Relaxed structures from a DFT study of these cases:
- MoCl5 adsorbed on a full inhibitor layer of pinacolborane (bound by HBpin → BC6H12O2* + ½ H2; 2.6 per nm²) on bare Mo(110)
- the reaction MoCl5 → MoCl4* + Cl* at a full inhibitor layer of pinacolborane (bound by HBpin → BC6H12O2* + ½ H2; 2.6 per nm²) on bare Mo(110)
- the reaction [C6H12BO2]* + MoCl5 → Cl* + [C6H12BO2]MoCl4* at a full inhibitor layer of pinacolborane (bound by HBpin → BC6H12O2* + ½ H2; 2.6 per nm²) on bare Mo(110)
- MoCl5 adsorbed on a full inhibitor layer of pinacolborane (bound by HBpin → BC6H12O2* + ½ H2; 2.6 per nm²), less one molecule per cell, on bare Mo(110)

They can include metastable forms and reference structures, such as a clean host or a free molecule. Learned potentials proposed many of the starting structures, and made any amorphous part.

A slab (B4C24Cl5H48Mo89O8, net moment 2 μB), relaxed in r2SCAN+rVV10 with the first 44 atoms held:
178
Lattice="12.9631 0 0 -6.1003 11.8623 0 0 0 30" pbc="T T F"
Mo 6.482 0 6
Mo 9.15 0.539 6
Mo 11.819 1.078 6
Mo 1.525 1.618 6
Mo 4.194 2.157 6
Mo 6.863 2.696 6
Mo 9.532 3.235 6
Mo -0.762 3.774 6
Mo 1.906 4.314 6
Mo 4.575 4.853 6
Mo 7.244 5.392 6
Mo -3.05 5.931 6
Mo -0.381 6.47 6
Mo 2.288 7.01 6
Mo 4.957 7.549 6
Mo 7.625 8.088 6
Mo -2.669 8.627 6
Mo 0 9.166 6
Mo 2.669 9.706 6
Mo 5.338 10.245 6
Mo -4.957 10.784 6
Mo -2.288 11.323 6
Mo 0 0 8.223
Mo 2.669 0.539 8.223
Mo 5.338 1.078 8.223
Mo 8.007 1.618 8.223
Mo 10.676 2.157 8.223
Mo 0.381 2.696 8.223
Mo 3.05 3.235 8.223
Mo 5.719 3.774 8.223
Mo 8.388 4.314 8.223
Mo -1.906 4.853 8.223
Mo 0.763 5.392 8.223
Mo 3.431 5.931 8.223
Mo 6.1 6.47 8.223
Mo 8.769 7.01 8.223
Mo -1.525 7.549 8.223
Mo 1.144 8.088 8.223
Mo 3.813 8.627 8.223
Mo 6.482 9.166 8.223
Mo -3.813 9.706 8.223
Mo -1.144 10.245 8.223
Mo 1.525 10.784 8.223
Mo 4.194 11.323 8.223
Mo 4.172 2.149 10.437
Mo 6.863 2.697 10.43
Mo 9.556 3.245 10.441
Mo 7.601 8.079 10.44
Mo -2.669 8.626 10.43
Mo 0.024 9.174 10.44
Mo 9.15 0.52 10.475
Mo 11.801 1.079 10.465
Mo 1.514 1.625 10.463
Mo -0.752 3.766 10.468
Mo 1.925 4.312 10.464
Mo 4.576 4.873 10.475
Mo 7.235 5.405 10.463
Mo -3.041 5.918 10.464
Mo -0.382 6.449 10.477
Mo 2.269 7.011 10.465
Mo 4.946 7.557 10.467
Mo 2.68 9.698 10.466
Mo 5.356 10.244 10.466
Mo -4.957 10.803 10.475
Mo -2.296 11.335 10.459
Mo 0.391 11.849 10.461
Mo 5.359 1.056 12.61
Mo 8.014 1.684 12.555
Mo 10.726 2.126 12.63
Mo 0.385 2.694 12.584
Mo 3.001 3.271 12.628
Mo 5.71 3.709 12.557
Mo 8.366 4.339 12.618
Mo 8.788 6.987 12.615
Mo -1.516 7.615 12.556
Mo 1.197 8.051 12.633
Mo 3.81 8.628 12.584
Mo 6.43 9.198 12.632
Mo -3.822 9.638 12.556
Mo -1.162 10.266 12.612
Mo 2.7 0.584 12.7
Mo -1.934 4.807 12.721
Mo 0.687 5.431 12.663
Mo 3.506 5.889 12.662
Mo 6.125 6.518 12.717
Mo 1.497 10.736 12.714
Mo 4.122 11.37 12.666
Mo -6.03 11.813 12.666
B 6.869 0.601 14.35
B -2.677 10.725 14.343
B 6.85 4.788 14.354
B -2.663 6.542 14.352
C 10.182 0.811 14.597
H 5.65 0.959 14.554
H 8.07 4.43 14.56
C 3.549 4.605 14.599
C 0.637 6.715 14.599
H 9.081 6.905 14.555
H -1.456 10.373 14.552
C 6.974 10.518 14.603
O 7.84 1.594 14.738
H 10.705 1.818 14.666
H 3.01 3.608 14.667
H 1.189 7.706 14.672
H 6.473 9.499 14.671
O 2.956 0.139 14.825
O 5.878 3.796 14.756
O -1.688 7.533 14.751
O -3.65 9.742 14.75
O -2.199 5.277 14.863
O 6.385 6.055 14.872
O 1.239 11.2 14.865
H 0.553 1.24 15.07
H 10.899 0.221 15.18
H 2.838 5.214 15.167
H 1.339 6.09 15.162
H 3.982 7.18 15.234
H 3.656 10.095 15.169
H 6.247 11.099 15.181
H 0.191 4.14 15.253
C 8.947 0.978 15.495
C 4.778 4.425 15.504
C -0.591 6.9 15.502
C -4.751 10.379 15.5
C -4.108 11.739 15.932
C 1.044 1.041 16.032
C -1.259 5.571 15.982
C 5.44 5.76 15.978
C 2.202 11.493 15.961
C 3.143 10.324 16.111
H 4.094 2.528 16.194
H 9.6 2.886 16.179
C -0.333 4.399 16.181
C 4.503 6.927 16.165
H 0.104 8.795 16.194
H 1.582 1.94 16.337
H 7.548 8.5 16.258
H 2.583 9.437 16.414
H -0.896 3.532 16.531
H 5.062 7.806 16.495
C 9.249 1.95 16.621
C 4.45 3.462 16.635
C -0.265 7.865 16.632
C 7.917 9.446 16.663
H 0.275 0.839 16.78
H 3.763 6.688 16.933
H 3.887 10.543 16.878
H 0.401 4.629 16.959
H -2.84 6.613 17.045
H 6.727 0.606 17.095
H 7.025 4.75 17.071
H -2.517 10.8 17.061
H 8.368 2.168 17.223
C 6.327 5.579 17.202
C -2.162 5.768 17.19
H -1.138 8.093 17.24
C -3.239 11.614 17.17
C 1.342 11.652 17.206
H 3.408 0.683 17.32
H 10.03 1.568 17.28
H 5.32 3.239 17.251
H 3.658 3.863 17.273
H 10.215 4.863 17.345
H 0.513 7.448 17.277
H -4.156 9.242 17.257
H 7.159 9.877 17.321
H 6.903 6.491 17.359
H 0.787 10.729 17.378
H 5.73 5.395 18.095
H -1.577 5.928 18.095
H -3.837 11.436 18.064
H 1.966 11.848 18.079
Cl 5.474 11.682 18.65
Cl 1.552 2.537 19.226
Cl 11.269 3.018 19.342
Mo -0.185 1.266 19.994
Cl -4.801 11.341 20.471
Cl -0.766 1.492 22.14

A slab (B4C24H48Mo88O8), relaxed in r2SCAN+rVV10 with the first 44 atoms held:
172
Lattice="12.9631 0 0 -6.1003 11.8623 0 0 0 25" pbc="T T F"
Mo 6.482 0 6
Mo 9.15 0.539 6
Mo 11.819 1.078 6
Mo 1.525 1.618 6
Mo 4.194 2.157 6
Mo 6.863 2.696 6
Mo 9.532 3.235 6
Mo -0.762 3.774 6
Mo 1.906 4.314 6
Mo 4.575 4.853 6
Mo 7.244 5.392 6
Mo -3.05 5.931 6
Mo -0.381 6.47 6
Mo 2.288 7.01 6
Mo 4.957 7.549 6
Mo 7.625 8.088 6
Mo -2.669 8.627 6
Mo 0 9.166 6
Mo 2.669 9.706 6
Mo 5.338 10.245 6
Mo -4.957 10.784 6
Mo -2.288 11.323 6
Mo 0 0 8.223
Mo 2.669 0.539 8.223
Mo 5.338 1.078 8.223
Mo 8.007 1.618 8.223
Mo 10.676 2.157 8.223
Mo 0.381 2.696 8.223
Mo 3.05 3.235 8.223
Mo 5.719 3.774 8.223
Mo 8.388 4.314 8.223
Mo -1.906 4.853 8.223
Mo 0.763 5.392 8.223
Mo 3.431 5.931 8.223
Mo 6.1 6.47 8.223
Mo 8.769 7.01 8.223
Mo -1.525 7.549 8.223
Mo 1.144 8.088 8.223
Mo 3.813 8.627 8.223
Mo 6.482 9.166 8.223
Mo -3.813 9.706 8.223
Mo -1.144 10.245 8.223
Mo 1.525 10.784 8.223
Mo 4.194 11.323 8.223
Mo 4.172 2.148 10.442
Mo 6.863 2.696 10.433
Mo 9.553 3.244 10.442
Mo 7.604 8.079 10.442
Mo -2.669 8.627 10.433
Mo 0.022 9.175 10.442
Mo 9.149 0.521 10.474
Mo 11.801 1.081 10.463
Mo 1.516 1.625 10.466
Mo -0.754 3.768 10.466
Mo 1.925 4.312 10.464
Mo 4.576 4.87 10.474
Mo 7.236 5.405 10.463
Mo -3.042 5.918 10.463
Mo -0.382 6.453 10.474
Mo 2.269 7.012 10.463
Mo 4.947 7.556 10.466
Mo 2.678 9.699 10.466
Mo 5.356 10.243 10.464
Mo -4.955 10.802 10.474
Mo -2.296 11.336 10.463
Mo 0.389 11.849 10.463
Mo 5.357 1.054 12.621
Mo 8.015 1.679 12.551
Mo 10.732 2.12 12.633
Mo 0.381 2.696 12.583
Mo 2.993 3.271 12.634
Mo 5.712 3.712 12.551
Mo 8.369 4.338 12.621
Mo 8.789 6.985 12.621
Mo -1.517 7.611 12.551
Mo 1.2 8.052 12.633
Mo 3.812 8.627 12.583
Mo 6.425 9.202 12.634
Mo -3.82 9.644 12.551
Mo -1.163 10.269 12.621
Mo 2.695 0.59 12.713
Mo -1.932 4.802 12.712
Mo 0.686 5.432 12.658
Mo 3.509 5.893 12.659
Mo 6.126 6.521 12.714
Mo 1.5 10.733 12.712
Mo 4.118 11.363 12.658
Mo -6.023 11.823 12.659
B 6.876 0.603 14.345
B 6.851 4.787 14.346
B -2.656 6.534 14.345
B -2.681 10.719 14.346
C 10.176 0.775 14.605
H 5.66 0.963 14.566
H 8.067 4.425 14.567
C 3.551 4.619 14.605
C 0.644 6.705 14.605
H 9.091 6.894 14.566
H -1.465 10.357 14.567
C 6.982 10.549 14.605
H 10.722 1.77 14.666
H 3.003 3.625 14.667
H 1.192 7.699 14.667
H 6.436 9.553 14.666
O 7.85 1.596 14.766
O 5.877 3.794 14.766
O -1.682 7.527 14.766
O -3.655 9.726 14.766
O 2.959 0.122 14.894
O -2.195 5.268 14.892
O 6.392 6.053 14.895
O 1.237 11.199 14.891
H 10.882 0.163 15.177
H 0.563 1.25 15.25
H 0.199 4.139 15.249
H 2.847 5.232 15.177
H 1.349 6.09 15.176
H 3.633 10.072 15.248
H 6.276 11.16 15.179
H 3.997 7.182 15.251
C 8.945 0.968 15.503
C 4.782 4.423 15.503
C -0.587 6.899 15.502
C -4.75 10.354 15.503
C -1.255 5.567 15.98
C 5.451 5.754 15.982
C 2.178 11.498 15.98
C -4.082 11.686 15.981
C 1.082 0.992 16.179
H 4.091 2.525 16.178
H 9.634 2.866 16.18
C -0.318 4.399 16.179
C 4.515 6.923 16.18
H 7.523 8.456 16.18
H 0.102 8.797 16.179
C 3.114 10.33 16.178
H 1.645 1.869 16.505
H -0.881 3.523 16.509
H 5.079 7.799 16.508
H 2.552 9.453 16.505
C 9.275 1.938 16.631
C 4.451 3.452 16.63
C -0.257 7.869 16.63
C 7.882 9.384 16.631
H 0.341 0.752 16.946
H 0.425 4.642 16.944
H 3.773 6.682 16.947
H 3.857 10.572 16.944
H 6.7 0.659 17.066
H 7.026 4.727 17.068
H -2.832 6.593 17.066
H -2.506 10.661 17.069
H 8.402 2.17 17.242
H 5.323 3.218 17.241
C 6.334 5.559 17.21
C -2.139 5.761 17.208
H -1.129 8.102 17.241
H -4.208 9.151 17.242
C -3.199 11.492 17.21
C 1.294 11.69 17.208
H 10.064 1.532 17.27
H 3.662 3.857 17.27
H 0.533 7.464 17.27
H 7.093 9.789 17.27
H 3.484 0.538 17.367
H 10.241 4.853 17.365
H 6.918 6.467 17.368
H 0.711 10.781 17.364
H 7.993 0.016 18.1
H 5.735 5.372 18.102
H -1.54 5.948 18.1
H -3.798 11.305 18.102

A slab (B4C24Cl5H48Mo89O8, net moment 2.6 μB), relaxed in r2SCAN+rVV10 with the first 44 atoms held:
178
Lattice="12.9631 0 0 -6.1003 11.8623 0 0 0 30" pbc="T T F"
Mo 6.482 0 6
Mo 9.15 0.539 6
Mo 11.819 1.078 6
Mo 1.525 1.618 6
Mo 4.194 2.157 6
Mo 6.863 2.696 6
Mo 9.532 3.235 6
Mo -0.762 3.774 6
Mo 1.906 4.314 6
Mo 4.575 4.853 6
Mo 7.244 5.392 6
Mo -3.05 5.931 6
Mo -0.381 6.47 6
Mo 2.288 7.01 6
Mo 4.957 7.549 6
Mo 7.625 8.088 6
Mo -2.669 8.627 6
Mo 0 9.166 6
Mo 2.669 9.706 6
Mo 5.338 10.245 6
Mo -4.957 10.784 6
Mo -2.288 11.323 6
Mo 0 0 8.223
Mo 2.669 0.539 8.223
Mo 5.338 1.078 8.223
Mo 8.007 1.618 8.223
Mo 10.676 2.157 8.223
Mo 0.381 2.696 8.223
Mo 3.05 3.235 8.223
Mo 5.719 3.774 8.223
Mo 8.388 4.314 8.223
Mo -1.906 4.853 8.223
Mo 0.763 5.392 8.223
Mo 3.431 5.931 8.223
Mo 6.1 6.47 8.223
Mo 8.769 7.01 8.223
Mo -1.525 7.549 8.223
Mo 1.144 8.088 8.223
Mo 3.813 8.627 8.223
Mo 6.482 9.166 8.223
Mo -3.813 9.706 8.223
Mo -1.144 10.245 8.223
Mo 1.525 10.784 8.223
Mo 4.194 11.323 8.223
Mo 4.173 2.147 10.449
Mo 6.861 2.701 10.439
Mo 9.556 3.239 10.449
Mo 7.243 5.395 10.438
Mo 7.606 8.081 10.444
Mo -2.674 8.626 10.437
Mo 0.021 9.168 10.436
Mo 2.656 9.705 10.434
Mo 9.148 0.526 10.471
Mo 11.809 1.078 10.457
Mo 1.534 1.634 10.464
Mo -0.753 3.769 10.465
Mo 1.92 4.303 10.459
Mo 4.563 4.859 10.453
Mo 9.916 5.915 10.474
Mo -0.386 6.454 10.471
Mo 2.275 7.013 10.465
Mo 4.963 7.555 10.47
Mo 5.348 10.228 10.474
Mo -4.959 10.791 10.465
Mo -2.295 11.335 10.464
Mo 0.383 11.853 10.462
Mo 0.065 0.001 12.581
Mo 5.369 1.046 12.621
Mo 8.014 1.676 12.56
Mo 10.721 2.129 12.637
Mo 0.399 2.723 12.581
Mo 5.714 3.743 12.563
Mo 3.466 5.852 12.612
Mo 6.111 6.508 12.623
Mo 8.785 6.969 12.644
Mo -1.517 7.609 12.56
Mo 1.2 8.039 12.639
Mo 3.805 8.608 12.579
Mo -3.834 9.638 12.563
Mo -1.162 10.263 12.617
Mo 4.104 11.376 12.634
Mo 2.71 0.596 12.716
Mo 3.029 3.298 12.704
Mo 8.338 4.342 12.651
Mo -1.936 4.794 12.725
Mo 0.684 5.425 12.654
Mo 6.499 9.265 12.735
Mo 1.506 10.729 12.691
B -2.667 10.707 14.35
B 6.9 0.566 14.357
B -2.638 6.523 14.365
H 8.091 4.244 14.524
B 6.84 4.661 14.545
Cl 5.24 8.022 14.527
H -1.442 10.339 14.544
C 10.21 0.763 14.586
H 5.68 0.904 14.562
C 0.677 6.683 14.607
H 9.105 6.874 14.584
C 7.015 10.615 14.613
H -6.022 11.746 14.57
H 10.731 1.77 14.668
O 5.902 3.563 14.691
C 3.608 4.494 14.673
H 3.613 5.619 14.701
H 1.237 7.666 14.69
O -3.633 9.703 14.731
O 7.873 1.55 14.776
O -1.653 7.507 14.766
O 2.976 0.086 14.922
O -2.174 5.252 14.88
O 1.256 11.154 14.855
H 10.941 0.15 15.127
H 1.386 6.037 15.141
H 3.66 10.081 15.072
H 0.205 4.1 15.239
H 2.68 4.26 15.212
H 6.12 10.388 15.2
C 8.982 0.905 15.499
H 0.821 1.399 15.518
C 4.781 3.992 15.541
O 6.52 5.614 15.519
C -0.553 6.87 15.511
C -4.737 10.311 15.505
H 3.784 2.095 15.655
C 2.232 11.415 15.942
C -1.229 5.54 15.982
C 3.177 10.253 16.035
H 7.405 8.423 16.1
C -4.015 11.584 16.058
C -0.301 4.365 16.174
H 0.132 8.765 16.199
C 4.321 2.774 16.316
H 9.64 2.789 16.25
H 2.641 9.346 16.317
C 1.188 0.887 16.411
C 5.541 5.032 16.435
H 4.005 6.601 16.359
H -0.865 3.495 16.515
C -0.22 7.83 16.642
C 7.862 9.296 16.568
C 9.324 1.827 16.659
H 5.165 2.24 16.749
H 3.937 10.447 16.794
H 0.45 4.606 16.93
H 0.334 0.531 16.994
H 1.731 1.613 17.017
H -2.441 10.405 16.991
H 6.791 0.511 17.139
H 3.651 3.085 17.122
H 7.014 3.593 17.105
C 4.664 6.096 17.062
H -2.81 6.561 17.072
H -4.225 8.964 17.122
H 10.143 1.403 17.246
C -2.117 5.728 17.205
C -3.079 11.261 17.216
C 1.393 11.539 17.205
H 8.477 1.995 17.321
H 0.577 7.429 17.273
H -1.086 8.051 17.264
H 7.149 9.724 17.275
H 0.827 10.619 17.346
H 3.656 0.264 17.41
H 10.261 4.821 17.357
C 6.372 4.365 17.529
H 5.296 6.845 17.542
H 4.045 5.64 17.839
H 7.002 5.13 17.986
H -1.52 5.907 18.1
H -3.653 11.043 18.117
H 2.031 11.675 18.079
H 5.749 3.925 18.308
Cl 5.346 11.147 18.962
Cl 2.756 8.564 19.179
Cl 6.857 8.006 19.741
Mo 4.859 9.143 19.973
Cl 4.528 9.467 22.176

A slab (B3C18Cl5H36Mo89O6, net moment 0.9 μB), relaxed in r2SCAN+rVV10 with the first 44 atoms held:
157
Lattice="12.9631 0 0 -6.1003 11.8623 0 0 0 25" pbc="T T F"
Mo 6.482 0 6
Mo 9.15 0.539 6
Mo 11.819 1.078 6
Mo 1.525 1.618 6
Mo 4.194 2.157 6
Mo 6.863 2.696 6
Mo 9.532 3.235 6
Mo -0.762 3.774 6
Mo 1.906 4.314 6
Mo 4.575 4.853 6
Mo 7.244 5.392 6
Mo -3.05 5.931 6
Mo -0.381 6.47 6
Mo 2.288 7.01 6
Mo 4.957 7.549 6
Mo 7.625 8.088 6
Mo -2.669 8.627 6
Mo 0 9.166 6
Mo 2.669 9.706 6
Mo 5.338 10.245 6
Mo -4.957 10.784 6
Mo -2.288 11.323 6
Mo 0 0 8.223
Mo 2.669 0.539 8.223
Mo 5.338 1.078 8.223
Mo 8.007 1.618 8.223
Mo 10.676 2.157 8.223
Mo 0.381 2.696 8.223
Mo 3.05 3.235 8.223
Mo 5.719 3.774 8.223
Mo 8.388 4.314 8.223
Mo -1.906 4.853 8.223
Mo 0.763 5.392 8.223
Mo 3.431 5.931 8.223
Mo 6.1 6.47 8.223
Mo 8.769 7.01 8.223
Mo -1.525 7.549 8.223
Mo 1.144 8.088 8.223
Mo 3.813 8.627 8.223
Mo 6.482 9.166 8.223
Mo -3.813 9.706 8.223
Mo -1.144 10.245 8.223
Mo 1.525 10.784 8.223
Mo 4.194 11.323 8.223
Mo 4.187 2.147 10.445
Mo 6.865 2.695 10.443
Mo 9.54 3.233 10.42
Mo -3.049 5.951 10.446
Mo -0.368 6.477 10.43
Mo 2.265 7.006 10.445
Mo -2.667 8.642 10.424
Mo 9.149 0.534 10.475
Mo 11.801 1.097 10.469
Mo 1.527 1.618 10.459
Mo -0.758 3.761 10.46
Mo 1.944 4.307 10.454
Mo 4.59 4.873 10.461
Mo 7.245 5.414 10.462
Mo 4.946 7.558 10.471
Mo 7.607 8.089 10.455
Mo 0.003 9.147 10.471
Mo 2.656 9.676 10.477
Mo 5.341 10.249 10.466
Mo -4.965 10.807 10.468
Mo -2.288 11.335 10.461
Mo 0.392 11.838 10.469
Mo -1.907 4.84 12.548
Mo -3.838 9.674 12.53
Mo 5.375 1.043 12.615
Mo 8.036 1.702 12.593
Mo 0.354 2.636 12.601
Mo 3.094 3.253 12.59
Mo 5.741 3.735 12.575
Mo 8.379 4.366 12.59
Mo 0.782 5.352 12.62
Mo 8.803 7.026 12.603
Mo 3.789 8.601 12.576
Mo 6.404 9.239 12.647
Mo -1.191 10.258 12.642
Mo 4.122 11.358 12.597
Mo -6.026 11.842 12.647
Mo 2.698 0.606 12.7
Mo 3.516 5.911 12.653
Mo 6.159 6.547 12.7
Mo -1.539 7.539 12.655
Mo 1.484 10.731 12.684
Mo 10.658 2.099 12.752
Mo 1.105 8.009 12.765
B 6.863 0.581 14.345
B 6.911 4.861 14.343
B -2.732 10.766 14.348
H 5.629 0.931 14.537
H 8.114 4.522 14.54
H 3.229 3.668 14.629
C 3.685 4.696 14.581
H -1.532 10.359 14.584
C 6.907 10.633 14.616
H 4.314 11.528 14.648
C 10.144 0.755 14.653
H 6.347 9.647 14.683
O -3.75 9.808 14.717
O 7.813 1.567 14.808
O 5.967 3.867 14.797
Cl 0.796 3.96 14.76
Mo -0.627 5.989 14.799
O 1.212 11.162 14.843
O 2.92 0.17 14.886
Cl 10.708 4.13 14.865
O 6.461 6.142 14.855
Cl -2.622 7.362 14.903
H 2.918 5.274 15.112
H 11.016 1.176 15.172
H 4.072 7.265 15.235
Cl 0.958 7.857 15.223
H 6.209 11.268 15.173
H 0.522 1.295 15.326
H 3.434 9.861 15.294
C 4.877 4.528 15.518
C -4.818 10.422 15.496
C 8.906 0.909 15.554
C 5.538 5.86 15.977
C 2.109 11.432 15.981
C -4.117 11.725 15.994
H 7.459 8.514 16.146
C 1.062 1.025 16.235
H 4.151 2.655 16.238
C 4.588 7.015 16.167
C 3.046 10.273 16.232
H 9.737 2.674 16.483
H 5.132 7.898 16.509
H 1.624 1.896 16.575
C 7.829 9.43 16.609
C 4.51 3.595 16.664
C 9.211 1.769 16.768
H 2.533 9.472 16.762
H 3.891 10.61 16.838
H 3.833 6.761 16.915
H 6.591 0.588 17.024
H 0.337 0.767 17.012
H -2.539 10.646 17.037
H 7.127 4.845 17.058
C 6.443 5.686 17.188
Cl -0.605 5.777 17.224
H -4.256 9.177 17.201
H 0.554 10.691 17.233
C -3.211 11.491 17.197
C 1.157 11.597 17.162
H 8.297 2.052 17.289
H 5.366 3.375 17.302
H 3.71 4.028 17.269
H 7.038 6.59 17.321
H 7.052 9.829 17.265
H 3.492 0.525 17.355
H 9.849 1.213 17.459
H 5.854 5.525 18.092
H -3.797 11.308 18.097
H 1.705 11.725 18.096

A slab (B3C18Cl5H36Mo89O6), relaxed in r2SCAN+rVV10 with the first 44 atoms held:
157
Lattice="12.9631 0 0 -6.1003 11.8623 0 0 0 25" pbc="T T F"
Mo 6.482 0 6
Mo 9.15 0.539 6
Mo 11.819 1.078 6
Mo 1.525 1.618 6
Mo 4.194 2.157 6
Mo 6.863 2.696 6
Mo 9.532 3.235 6
Mo -0.762 3.774 6
Mo 1.906 4.314 6
Mo 4.575 4.853 6
Mo 7.244 5.392 6
Mo -3.05 5.931 6
Mo -0.381 6.47 6
Mo 2.288 7.01 6
Mo 4.957 7.549 6
Mo 7.625 8.088 6
Mo -2.669 8.627 6
Mo 0 9.166 6
Mo 2.669 9.706 6
Mo 5.338 10.245 6
Mo -4.957 10.784 6
Mo -2.288 11.323 6
Mo 0 0 8.223
Mo 2.669 0.539 8.223
Mo 5.338 1.078 8.223
Mo 8.007 1.618 8.223
Mo 10.676 2.157 8.223
Mo 0.381 2.696 8.223
Mo 3.05 3.235 8.223
Mo 5.719 3.774 8.223
Mo 8.388 4.314 8.223
Mo -1.906 4.853 8.223
Mo 0.763 5.392 8.223
Mo 3.431 5.931 8.223
Mo 6.1 6.47 8.223
Mo 8.769 7.01 8.223
Mo -1.525 7.549 8.223
Mo 1.144 8.088 8.223
Mo 3.813 8.627 8.223
Mo 6.482 9.166 8.223
Mo -3.813 9.706 8.223
Mo -1.144 10.245 8.223
Mo 1.525 10.784 8.223
Mo 4.194 11.323 8.223
Mo 4.175 2.138 10.44
Mo 6.865 2.692 10.432
Mo 9.545 3.228 10.41
Mo -3.051 5.943 10.447
Mo 7.597 8.085 10.444
Mo -2.668 8.621 10.445
Mo 5.355 10.248 10.438
Mo 9.157 0.537 10.455
Mo 11.811 1.101 10.477
Mo 1.526 1.624 10.455
Mo -0.748 3.771 10.468
Mo 1.946 4.307 10.45
Mo 4.577 4.853 10.462
Mo 7.233 5.403 10.451
Mo -0.386 6.489 10.469
Mo 2.278 7.024 10.461
Mo 4.944 7.534 10.488
Mo -0.017 9.156 10.47
Mo 2.663 9.691 10.46
Mo -4.955 10.802 10.47
Mo -2.295 11.332 10.467
Mo 0.393 11.846 10.453
Mo 5.704 3.717 12.534
Mo 5.356 1.05 12.601
Mo 8.036 1.697 12.57
Mo 0.373 2.684 12.648
Mo 3.024 3.261 12.634
Mo 8.385 4.314 12.588
Mo -1.925 4.8 12.582
Mo 0.769 5.374 12.616
Mo 8.802 6.98 12.592
Mo 3.881 8.692 12.575
Mo 6.438 9.211 12.649
Mo -3.821 9.629 12.551
Mo -1.192 10.291 12.606
Mo 4.138 11.351 12.583
Mo -6.014 11.802 12.644
Mo 2.665 0.588 12.702
Mo 10.658 2.078 12.737
Mo 6.17 6.499 12.71
Mo 1.151 8.113 12.705
Mo 1.504 10.772 12.666
Mo 3.467 5.86 12.773
Mo -1.522 7.507 12.759
B 6.852 0.59 14.329
B 6.902 4.741 14.321
B -2.713 10.765 14.346
H 5.625 0.952 14.526
H 8.127 4.352 14.5
Cl 2.854 7.668 14.49
C 10.129 0.712 14.633
Mo -0.511 5.802 14.629
H -1.495 10.493 14.565
C 6.957 10.545 14.607
H 4.143 11.45 14.588
O 7.809 1.595 14.748
Cl -1.074 3.354 14.729
H 3.138 3.536 14.666
O 5.947 3.721 14.718
C 3.639 4.561 14.663
H 6.396 9.562 14.691
Cl -2.975 6.672 14.837
O -3.666 9.751 14.76
O 2.9 0.158 14.876
O 6.48 5.97 14.936
Cl -0.252 8.205 14.909
O 1.21 11.201 14.889
H 6.25 11.193 15.138
H 11.018 0.969 15.218
H 0.522 1.234 15.267
H 2.895 5.086 15.27
C 8.9 0.977 15.52
C 4.886 4.319 15.534
C -4.775 10.362 15.507
H 3.526 10.011 15.59
H 4.85 7.533 15.892
C 2.066 11.557 16.04
C -4.118 11.698 15.986
H 4.152 2.4 16.114
C 5.656 5.557 16.102
C 1.037 0.987 16.198
H 9.668 2.866 16.172
H 7.505 8.457 16.187
C 2.951 10.399 16.429
H 1.575 1.878 16.526
C 9.242 1.968 16.617
C 4.54 3.294 16.608
Cl 0.839 5.37 16.568
C 4.848 6.729 16.624
C 7.869 9.387 16.631
H 7.273 4.28 16.839
H 3.813 6.453 16.83
H 2.346 9.582 16.825
H 6.546 0.847 16.933
H 0.294 0.734 16.959
H -2.517 10.675 17.044
H 8.357 2.25 17.185
H 5.407 3.008 17.202
C 6.687 5.145 17.152
H -4.218 9.154 17.234
H 3.646 10.725 17.208
C -3.211 11.503 17.195
C 1.083 11.855 17.169
H 9.981 1.543 17.3
H 3.762 3.691 17.265
H 7.366 5.985 17.304
H 7.084 9.792 17.275
H 0.448 10.978 17.308
H 3.466 0.553 17.351
H 5.291 7.114 17.544
H 7.71 0.192 18.103
H 6.198 4.921 18.101
H -3.798 11.309 18.093
